Relaxed surfaces of Cs2SnMg3P4 (Ibam)

Miller indices refer to the conventional cell with roughly a = 6.1 Å, b = 12.2 Å, c = 14.4 Å. A slab's termination, or an adsorbate's site, needn't be the most stable one. Unless it was free, the lattice is the bulk crystal's, which may come from another functional.

A (001) slab (8 Cs, 12 Mg, 16 P and 4 Sn atoms), relaxed in r2SCAN:
40
Lattice="6.1649 0 0 0 12.3271 0 0 0 31.3265" pbc="T T F"
Cs 1.485 4.637 8.625
Cs 1.597 10.8 8.625
P 1.487 1.516 10.521
P 4.563 4.646 10.52
P 1.595 7.68 10.521
P 4.684 10.81 10.52
Mg 3.093 0.016 11.927
Sn 6.149 0.019 11.923
Mg 3.095 3.021 11.925
Mg 6.152 3.127 11.932
Sn 3.098 6.183 11.923
Mg 6.155 6.179 11.927
Mg 6.152 9.184 11.925
Mg 3.095 9.29 11.932
P 1.6 4.656 13.309
P 1.483 10.819 13.309
P 4.68 1.52 13.359
P 4.568 7.684 13.359
Cs 1.562 1.513 15.663
Cs 4.644 4.651 15.664
Cs 1.52 7.676 15.663
Cs 4.603 10.814 15.664
P 4.682 1.508 18.017
P 1.597 4.643 17.968
P 4.565 7.671 18.017
P 1.485 10.807 17.968
Mg 3.07 3.037 19.394
Mg 0.012 3.143 19.402
Mg 0.01 6.148 19.4
Sn 3.067 6.144 19.404
Mg 0.013 9.2 19.394
Mg 3.07 9.306 19.402
Sn 0.016 12.308 19.404
Mg 3.072 12.311 19.4
P 1.481 1.517 20.807
P 4.57 4.647 20.806
P 1.601 7.681 20.807
P 4.677 10.811 20.806
Cs 4.568 1.527 22.701
Cs 4.68 7.69 22.701

A (001) slab (8 Cs, 12 Mg, 16 P and 4 Sn atoms), relaxed in r2SCAN with the first 16 atoms held:
40
Lattice="6.1649 0 0 0 12.3271 0 0 0 28.9967" pbc="T T F"
Sn 0 0 11.927
Mg 3.082 0 11.927
Mg 3.082 3.03 11.927
Mg 0 3.134 11.927
Mg 0 6.164 11.927
Sn 3.082 6.164 11.927
Mg 0 9.193 11.927
Mg 3.082 9.297 11.927
P 4.679 1.516 13.333
P 1.597 4.648 13.333
P 4.568 7.68 13.333
P 1.486 10.811 13.333
Cs 1.563 1.514 15.663
Cs 4.645 4.65 15.663
Cs 1.52 7.678 15.663
Cs 4.602 10.813 15.663
Cs 4.592 1.541 8.509
Cs 1.509 4.623 8.509
Cs 4.656 7.704 8.509
Cs 1.573 10.786 8.509
P 1.505 1.531 10.455
P 4.588 4.632 10.455
P 1.577 7.695 10.455
P 4.659 10.796 10.455
P 4.648 1.527 17.697
P 1.566 4.636 17.697
P 4.599 7.691 17.697
P 1.517 10.8 17.697
Sn 0 0 19.121
Sn 3.082 6.164 19.121
Mg 3.082 0 19.234
Mg 3.053 3.029 19.181
Mg 6.135 3.135 19.181
Mg 0 6.164 19.234
Mg 0.03 9.192 19.181
Mg 3.112 9.298 19.181
P 1.451 1.513 20.47
P 4.533 4.651 20.47
P 1.631 7.676 20.47
P 4.714 10.814 20.47
